Relaxed surfaces of Zn3Ni2Si (Fd-3m)

Miller indices refer to the conventional cell with roughly a = 10.6 Å. A slab's termination, or an adsorbate's site, needn't be the most stable one. Unless it was free, the lattice is the bulk crystal's, which may come from another functional.

A (100) slab (16 Ni, 8 Si and 24 Zn atoms), relaxed in RPBE with the first 31 atoms held:
48
Lattice="7.6632 0 0 0 7.6632 0 0 0 24.1365" pbc="T T F"
Zn 4.164 2.486 5.938
Zn 7.331 2.486 5.938
Zn 4.164 5.177 5.938
Zn 7.331 5.177 5.938
Zn 1.916 3.832 6.11
Ni 1.916 1.301 6.689
Ni 1.916 6.362 6.689
Si 0.009 0 6.99
Si 3.823 0 6.99
Ni 5.747 1.286 7.489
Ni 5.747 6.377 7.489
Zn 5.747 3.832 7.843
Zn 0.526 2.357 8.53
Zn 3.305 2.357 8.53
Zn 0.526 5.306 8.53
Zn 3.305 5.306 8.53
Zn 1.916 0 9.13
Ni 4.426 0 9.384
Ni 7.069 0 9.384
Si 5.747 1.916 9.804
Si 5.747 5.747 9.804
Ni 4.426 3.832 10.225
Ni 7.069 3.832 10.225
Zn 1.916 3.832 10.478
Zn 0.481 1.434 11.159
Zn 3.35 1.434 11.159
Zn 0.481 6.229 11.159
Zn 3.35 6.229 11.159
Zn 5.747 0 11.84
Ni 5.747 2.51 12.093
Ni 5.747 5.153 12.093
Si 3.862 3.832 12.57
Si 7.632 3.832 12.57
Ni 1.916 2.517 12.9
Ni 1.916 5.147 12.9
Zn 1.916 0 13.134
Zn 4.309 1.612 13.98
Zn 7.186 1.612 13.98
Zn 4.309 6.051 13.98
Zn 7.186 6.051 13.98
Ni 0.639 3.832 14.814
Ni 3.193 3.832 14.814
Zn 5.747 3.832 14.941
Si 1.916 1.917 15.275
Si 1.916 5.746 15.275
Ni 0.65 0 15.462
Ni 3.182 0 15.462
Zn 5.747 0 15.517

A (100) slab with Cl added as an adsorbate (1 Cl, 16 Ni, 8 Si and 24 Zn atoms), relaxed in RPBE with the first 31 atoms held:
49
Lattice="7.6632 0 0 0 7.6632 0 0 0 24.1365" pbc="T T F"
Zn 4.164 2.486 5.938
Zn 7.331 2.486 5.938
Zn 4.164 5.177 5.938
Zn 7.331 5.177 5.938
Zn 1.916 3.832 6.11
Ni 1.916 1.301 6.689
Ni 1.916 6.362 6.689
Si 0.009 0 6.99
Si 3.823 0 6.99
Ni 5.747 1.286 7.489
Ni 5.747 6.377 7.489
Zn 5.747 3.832 7.843
Zn 0.526 2.357 8.53
Zn 3.305 2.357 8.53
Zn 0.526 5.306 8.53
Zn 3.305 5.306 8.53
Zn 1.916 0 9.13
Ni 4.426 0 9.384
Ni 7.069 0 9.384
Si 5.747 1.916 9.804
Si 5.747 5.747 9.804
Ni 4.426 3.832 10.225
Ni 7.069 3.832 10.225
Zn 1.916 3.832 10.478
Zn 0.481 1.434 11.159
Zn 3.35 1.434 11.159
Zn 0.481 6.229 11.159
Zn 3.35 6.229 11.159
Zn 5.747 0 11.84
Ni 5.747 2.51 12.093
Ni 5.747 5.153 12.093
Si 3.86 3.832 12.559
Si 7.62 3.832 12.584
Ni 1.903 2.523 12.889
Ni 1.903 5.14 12.889
Zn 1.965 0 13.182
Zn 4.326 1.53 13.967
Zn 7.15 1.591 14.003
Zn 4.326 6.134 13.967
Zn 7.15 6.072 14.003
Ni 0.636 3.832 14.813
Ni 3.195 3.832 14.778
Zn 5.724 3.832 14.897
Si 1.942 1.911 15.238
Si 1.942 5.752 15.238
Ni 0.683 0 15.458
Ni 3.217 0 15.649
Zn 5.859 0 15.738
Cl 4.502 0 17.598

A (100) slab with Cl added as an adsorbate (1 Cl, 16 Ni, 8 Si and 24 Zn atoms), relaxed in RPBE with the first 31 atoms held:
49
Lattice="7.6632 0 0 0 7.6632 0 0 0 24.1365" pbc="T T F"
Zn 5.747 0 6.107
Ni 0.651 0 6.173
Ni 3.181 0 6.173
Si 1.916 1.921 6.345
Si 1.916 5.743 6.345
Ni 0.636 3.832 6.844
Ni 3.196 3.832 6.844
Zn 5.747 3.832 6.814
Zn 4.303 1.608 7.663
Zn 7.192 1.608 7.663
Zn 4.303 6.055 7.663
Zn 7.192 6.055 7.663
Zn 1.916 0 8.5
Ni 1.916 2.51 8.703
Ni 1.916 5.153 8.703
Si 0 3.832 9.123
Si 3.832 3.832 9.123
Ni 5.747 2.51 9.544
Ni 5.747 5.153 9.544
Zn 5.747 0 9.797
Zn 0.481 1.434 10.478
Zn 3.35 1.434 10.478
Zn 0.481 6.229 10.478
Zn 3.35 6.229 10.478
Zn 1.916 3.832 11.159
Ni 4.426 3.832 11.412
Ni 7.069 3.832 11.412
Si 5.747 1.916 11.832
Si 5.747 5.747 11.832
Ni 4.426 0 12.253
Ni 7.069 0 12.253
Zn 1.906 0 12.519
Zn 3.315 2.326 13.064
Zn 0.487 2.373 13.133
Zn 0.487 5.29 13.133
Zn 3.315 5.337 13.064
Zn 5.748 3.832 13.834
Ni 5.747 1.282 14.156
Ni 5.747 6.381 14.156
Si 0.005 0 14.644
Si 3.823 0 14.646
Ni 1.904 1.297 14.924
Ni 1.904 6.366 14.924
Zn 1.956 3.832 15.157
Zn 4.141 2.486 15.65
Zn 4.141 5.177 15.65
Zn 7.32 2.325 15.785
Zn 7.32 5.338 15.785
Cl 7.122 3.832 17.66

A (100) slab with Cl added as an adsorbate (1 Cl, 16 Ni, 8 Si and 24 Zn atoms), relaxed in RPBE with the first 31 atoms held:
49
Lattice="7.6632 0 0 0 7.6632 0 0 0 24.1365" pbc="T T F"
Zn 4.164 2.486 5.938
Zn 7.331 2.486 5.938
Zn 4.164 5.177 5.938
Zn 7.331 5.177 5.938
Zn 1.916 3.832 6.11
Ni 1.916 1.301 6.689
Ni 1.916 6.362 6.689
Si 0.009 0 6.99
Si 3.823 0 6.99
Ni 5.747 1.286 7.489
Ni 5.747 6.377 7.489
Zn 5.747 3.832 7.843
Zn 0.526 2.357 8.53
Zn 3.305 2.357 8.53
Zn 0.526 5.306 8.53
Zn 3.305 5.306 8.53
Zn 1.916 0 9.13
Ni 4.426 0 9.384
Ni 7.069 0 9.384
Si 5.747 1.916 9.804
Si 5.747 5.747 9.804
Ni 4.426 3.832 10.225
Ni 7.069 3.832 10.225
Zn 1.916 3.832 10.478
Zn 0.481 1.434 11.159
Zn 3.35 1.434 11.159
Zn 0.481 6.229 11.159
Zn 3.35 6.229 11.159
Zn 5.747 0 11.84
Ni 5.747 2.51 12.093
Ni 5.747 5.153 12.093
Si 3.87 3.831 12.577
Si 7.625 3.831 12.577
Ni 1.916 2.525 12.892
Ni 1.916 5.138 12.89
Zn 1.916 0 13.166
Zn 4.352 1.553 13.999
Zn 7.143 1.553 13.999
Zn 4.35 6.11 13.997
Zn 7.144 6.11 13.997
Ni 0.632 3.832 14.798
Ni 3.2 3.832 14.798
Zn 5.747 3.833 14.89
Si 1.916 1.913 15.238
Si 1.916 5.75 15.238
Ni 0.66 0 15.498
Ni 3.171 0 15.498
Zn 5.747 0.006 15.77
Cl 5.747 7.632 17.962

A (100) slab with OH added as an adsorbate (1 H, 16 Ni, 1 O, 8 Si and 24 Zn atoms), relaxed in RPBE with the first 31 atoms held:
50
Lattice="7.6632 0 0 0 7.6632 0 0 0 24.1365" pbc="T T F"
Zn 5.747 0 6.107
Ni 0.651 0 6.173
Ni 3.181 0 6.173
Si 1.916 1.921 6.345
Si 1.916 5.743 6.345
Ni 0.636 3.832 6.844
Ni 3.196 3.832 6.844
Zn 5.747 3.832 6.814
Zn 4.303 1.608 7.663
Zn 7.192 1.608 7.663
Zn 4.303 6.055 7.663
Zn 7.192 6.055 7.663
Zn 1.916 0 8.5
Ni 1.916 2.51 8.703
Ni 1.916 5.153 8.703
Si 0 3.832 9.123
Si 3.832 3.832 9.123
Ni 5.747 2.51 9.544
Ni 5.747 5.153 9.544
Zn 5.747 0 9.797
Zn 0.481 1.434 10.478
Zn 3.35 1.434 10.478
Zn 0.481 6.229 10.478
Zn 3.35 6.229 10.478
Zn 1.916 3.832 11.159
Ni 4.426 3.832 11.412
Ni 7.069 3.832 11.412
Si 5.747 1.916 11.832
Si 5.747 5.747 11.832
Ni 4.426 0 12.253
Ni 7.069 0 12.253
Zn 1.904 0 12.52
Zn 3.317 2.323 13.065
Zn 0.481 2.375 13.14
Zn 0.481 5.288 13.14
Zn 3.317 5.341 13.065
Zn 5.731 3.832 13.818
Ni 5.75 1.281 14.157
Ni 5.75 6.382 14.157
Si 3.821 0 14.64
Si 0.004 0 14.652
Ni 1.901 1.299 14.93
Ni 1.901 6.364 14.93
Zn 1.981 3.832 15.1
Zn 4.151 2.483 15.655
Zn 4.151 5.18 15.655
Zn 7.31 2.331 15.791
Zn 7.31 5.332 15.791
O 7.165 3.832 17.154
H 0.292 3.832 17.721

A (100) slab with OH added as an adsorbate (1 H, 16 Ni, 1 O, 8 Si and 24 Zn atoms), relaxed in RPBE with the first 31 atoms held:
50
Lattice="7.6632 0 0 0 7.6632 0 0 0 24.1365" pbc="T T F"
Zn 4.164 2.486 5.938
Zn 7.331 2.486 5.938
Zn 4.164 5.177 5.938
Zn 7.331 5.177 5.938
Zn 1.916 3.832 6.11
Ni 1.916 1.301 6.689
Ni 1.916 6.362 6.689
Si 0.009 0 6.99
Si 3.823 0 6.99
Ni 5.747 1.286 7.489
Ni 5.747 6.377 7.489
Zn 5.747 3.832 7.843
Zn 0.526 2.357 8.53
Zn 3.305 2.357 8.53
Zn 0.526 5.306 8.53
Zn 3.305 5.306 8.53
Zn 1.916 0 9.13
Ni 4.426 0 9.384
Ni 7.069 0 9.384
Si 5.747 1.916 9.804
Si 5.747 5.747 9.804
Ni 4.426 3.832 10.225
Ni 7.069 3.832 10.225
Zn 1.916 3.832 10.478
Zn 0.481 1.434 11.159
Zn 3.35 1.434 11.159
Zn 0.481 6.229 11.159
Zn 3.35 6.229 11.159
Zn 5.747 0 11.84
Ni 5.747 2.51 12.093
Ni 5.747 5.153 12.093
Si 3.852 3.829 12.56
Si 7.643 3.829 12.56
Ni 1.916 2.525 12.884
Ni 1.916 5.152 12.899
Zn 1.916 0.019 13.133
Zn 4.261 1.626 13.953
Zn 7.234 1.626 13.953
Zn 4.299 6.041 13.985
Zn 7.195 6.041 13.985
Ni 0.662 3.812 14.805
Ni 3.169 3.812 14.805
Zn 5.747 3.814 14.906
Si 1.916 5.753 15.273
Ni 0.676 0.052 15.408
Ni 3.155 0.052 15.408
Zn 5.747 0.04 15.454
Si 1.916 2.035 15.86
O 1.916 2.253 17.537
H 1.916 3.18 17.827

A (100) slab with OH added as an adsorbate (1 H, 16 Ni, 1 O, 8 Si and 24 Zn atoms), relaxed in RPBE with the first 31 atoms held:
50
Lattice="7.6632 0 0 0 7.6632 0 0 0 24.1365" pbc="T T F"
Zn 4.164 2.486 5.938
Zn 7.331 2.486 5.938
Zn 4.164 5.177 5.938
Zn 7.331 5.177 5.938
Zn 1.916 3.832 6.11
Ni 1.916 1.301 6.689
Ni 1.916 6.362 6.689
Si 0.009 0 6.99
Si 3.823 0 6.99
Ni 5.747 1.286 7.489
Ni 5.747 6.377 7.489
Zn 5.747 3.832 7.843
Zn 0.526 2.357 8.53
Zn 3.305 2.357 8.53
Zn 0.526 5.306 8.53
Zn 3.305 5.306 8.53
Zn 1.916 0 9.13
Ni 4.426 0 9.384
Ni 7.069 0 9.384
Si 5.747 1.916 9.804
Si 5.747 5.747 9.804
Ni 4.426 3.832 10.225
Ni 7.069 3.832 10.225
Zn 1.916 3.832 10.478
Zn 0.481 1.434 11.159
Zn 3.35 1.434 11.159
Zn 0.481 6.229 11.159
Zn 3.35 6.229 11.159
Zn 5.747 0 11.84
Ni 5.747 2.51 12.093
Ni 5.747 5.153 12.093
Si 3.856 3.826 12.553
Si 7.626 3.831 12.579
Ni 1.905 2.523 12.889
Ni 1.907 5.146 12.898
Zn 1.975 0.002 13.162
Zn 4.318 6.142 13.945
Zn 4.336 1.524 13.973
Zn 7.15 1.586 14
Zn 7.165 6.073 13.991
Ni 0.642 3.825 14.809
Ni 3.208 3.835 14.779
Zn 5.731 3.838 14.852
Si 1.966 1.915 15.24
Si 1.951 5.738 15.264
Ni 0.722 -0.001 15.422
Ni 3.216 7.653 15.668
Zn 5.966 7.661 15.81
O 4.567 7.647 17.158
H 4.51 6.842 17.699

A (100) slab (16 Ni, 8 Si and 24 Zn atoms), relaxed in RPBE with the first 31 atoms held:
48
Lattice="7.6632 0 0 0 7.6632 0 0 0 24.1365" pbc="T T F"
Zn 5.747 0 6.107
Ni 0.651 0 6.173
Ni 3.181 0 6.173
Si 1.916 1.921 6.345
Si 1.916 5.743 6.345
Ni 0.636 3.832 6.844
Ni 3.196 3.832 6.844
Zn 5.747 3.832 6.814
Zn 4.303 1.608 7.663
Zn 7.192 1.608 7.663
Zn 4.303 6.055 7.663
Zn 7.192 6.055 7.663
Zn 1.916 0 8.5
Ni 1.916 2.51 8.703
Ni 1.916 5.153 8.703
Si 0 3.832 9.123
Si 3.832 3.832 9.123
Ni 5.747 2.51 9.544
Ni 5.747 5.153 9.544
Zn 5.747 0 9.797
Zn 0.481 1.434 10.478
Zn 3.35 1.434 10.478
Zn 0.481 6.229 10.478
Zn 3.35 6.229 10.478
Zn 1.916 3.832 11.159
Ni 4.426 3.832 11.412
Ni 7.069 3.832 11.412
Si 5.747 1.916 11.832
Si 5.747 5.747 11.832
Ni 4.426 0 12.253
Ni 7.069 0 12.253
Zn 1.915 0 12.525
Zn 0.525 2.356 13.104
Zn 3.305 2.356 13.104
Zn 0.525 5.307 13.104
Zn 3.305 5.307 13.104
Zn 5.747 3.832 13.793
Ni 5.748 1.285 14.147
Ni 5.748 6.378 14.147
Si 0.003 0 14.656
Si 3.829 0 14.653
Ni 1.916 1.299 14.942
Ni 1.916 6.364 14.942
Zn 1.916 3.832 15.503
Zn 4.166 2.49 15.697
Zn 7.328 2.491 15.698
Zn 4.166 5.173 15.697
Zn 7.328 5.172 15.698
